Relaxed structures from a DFT study of a 5-layer stack of WSe2 in AbA BcB AbA CaC AbA stacking; sites lettered from the bottom, anions in capitals

They can include metastable forms, forms that only their symmetry keeps from distorting, and reference structures, such as a clean host or a free molecule. Many lattices were held, and may come from another functional.

A free-standing sheet (10 Se and 5 W atoms), relaxed in r2SCAN+rVV10:
15
Lattice="2.8606 -1.6516 0 2.8606 1.6516 0 0 0 44" pbc="T T F"
Se 0 0 7.118
W 1.907 0 8.784
Se 0 0 10.453
Se 1.907 0 13.728
W 3.814 0 15.396
Se 1.907 0 17.063
Se 0 0 20.331
W 1.907 0 22
Se 0 0 23.667
Se 3.814 0 26.936
W 0 0 28.604
Se 3.814 0 30.272
Se 0 0 33.549
W 1.907 0 35.216
Se 0 0 36.883

A free-standing sheet (10 Se and 5 W atoms), relaxed in rev-vdW-DF2:
15
Lattice="2.857 -1.6495 0 2.857 1.6495 0 0 0 44" pbc="T T F"
Se 0 0 7.192
W 1.905 0 8.878
Se 0 0 10.567
Se 1.905 0 13.751
W 3.809 0 15.439
Se 1.905 0 17.126
Se 0 0 20.311
W 1.905 0 22
Se 0 0 23.687
Se 3.809 0 26.873
W 0 0 28.561
Se 3.809 0 30.249
Se 0 0 33.436
W 1.905 0 35.123
Se 0 0 36.81

A free-standing sheet (10 Se and 5 W atoms), relaxed in optB86b-vdW:
15
Lattice="2.855 -1.6483 0 2.855 1.6483 0 0 0 44" pbc="T T F"
Se 0 0 7.164
W 1.903 0 8.851
Se 0 0 10.54
Se 1.903 0 13.737
W 3.807 0 15.425
Se 1.903 0 17.113
Se 0 0 20.31
W 1.903 0 22
Se 0 0 23.687
Se 3.807 0 26.885
W 0 0 28.574
Se 3.807 0 30.263
Se 0 0 33.462
W 1.903 0 35.15
Se 0 0 36.838

A free-standing sheet (10 Se and 5 W atoms), relaxed in LDA:
15
Lattice="2.8167 -1.6262 0 2.8167 1.6262 0 0 0 44" pbc="T T F"
Se 0 0 7.474
W 1.878 0 9.144
Se 0 0 10.817
Se 1.878 0 13.895
W 3.756 0 15.568
Se 1.878 0 17.24
Se 0 0 20.325
W 1.878 0 21.999
Se 0 0 23.671
Se 3.756 0 26.758
W 0 0 28.431
Se 3.756 0 30.104
Se 0 0 33.186
W 1.878 0 34.858
Se 0 0 36.529
